Relaxed structures from a DFT study of these cases:
- Al in place of one Co atom 0.2 Å below the Al/Co-terminated CoAl(110) surface
- Al in place of one Co atom 2.1 Å below the Al/Co-terminated CoAl(110) surface
- Al in place of one Co atom 4.1 Å below the Al/Co-terminated CoAl(110) surface

They can include metastable forms, forms that only their symmetry keeps from distorting, and reference structures, such as a clean host or a free molecule. Many lattices were held, and may come from another functional. Learned potentials proposed many of the starting structures, and made any amorphous part.

A slab (37 Al and 35 Co atoms), relaxed in rev-vdW-DF2 with the first 24 atoms held:
72
Lattice="8.509 0 0 -2.8363 8.0223 0 0 0 23.5" pbc="T T F"
Al 0 0 5.5
Co 6.145 0.669 5.5
Al 3.782 1.337 5.5
Co 1.418 2.006 5.5
Al -0.945 2.674 5.5
Co 5.2 3.343 5.5
Al 2.836 4.011 5.5
Co 0.473 4.68 5.5
Al -1.891 5.348 5.5
Co 4.255 6.017 5.5
Al 1.891 6.685 5.5
Co -0.473 7.354 5.5
Co 4.255 0 7.506
Al 1.891 0.669 7.506
Co -0.473 1.337 7.506
Al 5.673 2.006 7.506
Co 3.309 2.674 7.506
Al 0.945 3.343 7.506
Co -1.418 4.011 7.506
Al 4.727 4.68 7.506
Co 2.364 5.348 7.506
Al 0 6.017 7.506
Co -2.364 6.685 7.506
Al 3.782 7.354 7.506
Al 0 0 9.503
Co 6.145 0.667 9.514
Al 3.781 1.338 9.502
Co 1.417 2.005 9.512
Al -0.945 2.672 9.508
Co 5.201 3.344 9.516
Al 2.836 4.011 9.502
Co 0.471 4.679 9.516
Al -1.891 5.35 9.508
Co 4.256 6.018 9.512
Al 1.892 6.684 9.502
Co -0.473 7.355 9.514
Co 4.254 0 11.503
Al 1.884 0.667 11.528
Co -0.469 1.327 11.514
Al 5.672 2.008 11.522
Co 3.304 2.675 11.505
Al 0.943 3.344 11.524
Co -1.418 4.011 11.515
Al 4.729 4.678 11.524
Co 2.369 5.348 11.505
Al 0 6.014 11.522
Co -2.368 6.695 11.514
Al 3.789 7.355 11.528
Co 6.157 0.682 13.511
Al 3.773 1.326 13.503
Co 1.408 2.009 13.517
Al -0.942 2.675 13.5
Co 5.217 3.346 13.537
Al 2.836 4.012 13.523
Co 0.455 4.676 13.537
Al 6.614 5.348 13.5
Co 4.264 6.014 13.517
Al 1.899 6.696 13.503
Co -0.485 7.34 13.511
Al 0 0 13.608
Co 4.255 0.001 15.423
Co 3.344 2.624 15.424
Co 2.329 5.399 15.424
Co -0.525 1.532 15.494
Co 6.198 6.491 15.494
Al 1.857 0.65 15.642
Al 3.816 7.373 15.642
Al 5.592 1.894 15.66
Al 1.118 3.337 15.653
Al 4.554 4.686 15.653
Al 0.081 6.129 15.66
Al -1.418 4.012 15.961

A slab (37 Al and 35 Co atoms), relaxed in rev-vdW-DF2 with the first 24 atoms held:
72
Lattice="8.509 0 0 -2.8363 8.0223 0 0 0 23.5" pbc="T T F"
Al 0 0 5.5
Co 6.145 0.669 5.5
Al 3.782 1.337 5.5
Co 1.418 2.006 5.5
Al -0.945 2.674 5.5
Co 5.2 3.343 5.5
Al 2.836 4.011 5.5
Co 0.473 4.68 5.5
Al -1.891 5.348 5.5
Co 4.255 6.017 5.5
Al 1.891 6.685 5.5
Co -0.473 7.354 5.5
Co 4.255 0 7.506
Al 1.891 0.669 7.506
Co -0.473 1.337 7.506
Al 5.673 2.006 7.506
Co 3.309 2.674 7.506
Al 0.945 3.343 7.506
Co -1.418 4.011 7.506
Al 4.727 4.68 7.506
Co 2.364 5.348 7.506
Al 0 6.017 7.506
Co -2.364 6.685 7.506
Al 3.782 7.354 7.506
Co 6.143 0.676 9.512
Al 3.785 1.338 9.506
Co 1.418 2.006 9.514
Al 7.561 2.673 9.506
Co 5.202 3.336 9.512
Al 2.834 4.012 9.507
Co 0.464 4.676 9.507
Al -1.891 5.351 9.507
Co 4.255 6.017 9.523
Al 1.891 6.683 9.506
Co -0.464 7.357 9.507
Al -2.834 8.021 9.507
Co 4.258 0.004 11.517
Al 1.897 0.673 11.514
Co 8.029 1.335 11.516
Co 3.316 2.676 11.516
Al 0.94 3.339 11.514
Co 7.088 4.008 11.517
Al 4.734 4.665 11.499
Co 2.372 5.35 11.53
Al 0.001 6.018 11.511
Co 6.137 6.684 11.53
Al 3.775 7.368 11.499
Al 5.673 2.006 11.56
Al 0.056 0.08 13.534
Co 6.167 0.598 13.536
Al 3.8 1.345 13.549
Co 1.418 2.005 13.507
Al 7.545 2.666 13.549
Co 5.178 3.414 13.536
Al 2.78 3.931 13.534
Co 0.493 4.663 13.504
Al -1.783 5.329 13.532
Al 1.784 6.705 13.532
Co -0.493 7.37 13.505
Al 4.255 6.016 13.825
Co 2.456 5.38 15.434
Co 6.052 6.652 15.433
Co 8.027 1.329 15.472
Co 3.317 2.682 15.473
Co -1.42 4.016 15.467
Co 1.419 8.017 15.468
Al -0.001 6.016 15.64
Al 1.89 0.665 15.654
Al 5.672 2.005 15.682
Al 0.945 3.345 15.653
Al 4.762 4.584 16.024
Al 3.745 7.449 16.023

A slab (37 Al and 35 Co atoms), relaxed in rev-vdW-DF2 with the first 24 atoms held:
72
Lattice="8.509 0 0 -2.8363 8.0223 0 0 0 23.5" pbc="T T F"
Al 0 0 5.5
Co 6.145 0.669 5.5
Al 3.782 1.337 5.5
Co 1.418 2.006 5.5
Al -0.945 2.674 5.5
Co 5.2 3.343 5.5
Al 2.836 4.011 5.5
Co 0.473 4.68 5.5
Al -1.891 5.348 5.5
Co 4.255 6.017 5.5
Al 1.891 6.685 5.5
Co -0.473 7.354 5.5
Co 4.255 0 7.506
Al 1.891 0.669 7.506
Co -0.473 1.337 7.506
Al 5.673 2.006 7.506
Co 3.309 2.674 7.506
Al 0.945 3.343 7.506
Co -1.418 4.011 7.506
Al 4.727 4.68 7.506
Co 2.364 5.348 7.506
Al 0 6.017 7.506
Co -2.364 6.685 7.506
Al 3.782 7.354 7.506
Al 3.765 1.381 9.447
Al 1.907 6.642 9.448
Al 0 0 9.504
Co 1.413 2.01 9.524
Al 7.561 2.671 9.507
Co 5.198 3.348 9.523
Al 2.836 4.011 9.534
Co 0.475 4.674 9.523
Al -1.889 5.351 9.507
Co 4.26 6.012 9.524
Co 6.121 0.66 9.552
Co -0.448 7.362 9.552
Al 1.788 0.697 11.544
Co 8.011 1.349 11.53
Al 5.718 2.088 11.545
Co 3.324 2.62 11.543
Al 0.958 3.347 11.549
Co -1.418 4.011 11.53
Al 4.714 4.675 11.549
Co 2.348 5.402 11.543
Al -0.045 5.934 11.545
Co -2.339 6.673 11.53
Al 3.884 7.325 11.544
Al 4.254 0 11.587
Co 6.106 0.653 13.493
Co 1.409 2.011 13.542
Co 5.199 3.353 13.543
Co 0.473 4.669 13.542
Co 4.263 6.011 13.542
Co -0.433 7.369 13.493
Al 0 0 13.571
Al 7.557 2.666 13.571
Al 2.836 4.011 13.573
Al -1.885 5.356 13.571
Al 3.758 1.406 13.686
Al 1.915 6.616 13.687
Co 4.254 0 15.517
Co 8.037 1.33 15.487
Co 3.291 2.716 15.548
Co -1.419 4.011 15.477
Co 2.381 5.305 15.548
Co -2.365 6.692 15.487
Al 1.891 0.669 15.698
Al 5.675 2.008 15.7
Al 0.924 3.337 15.707
Al 4.747 4.685 15.707
Al -0.003 6.014 15.699
Al 3.781 7.353 15.698
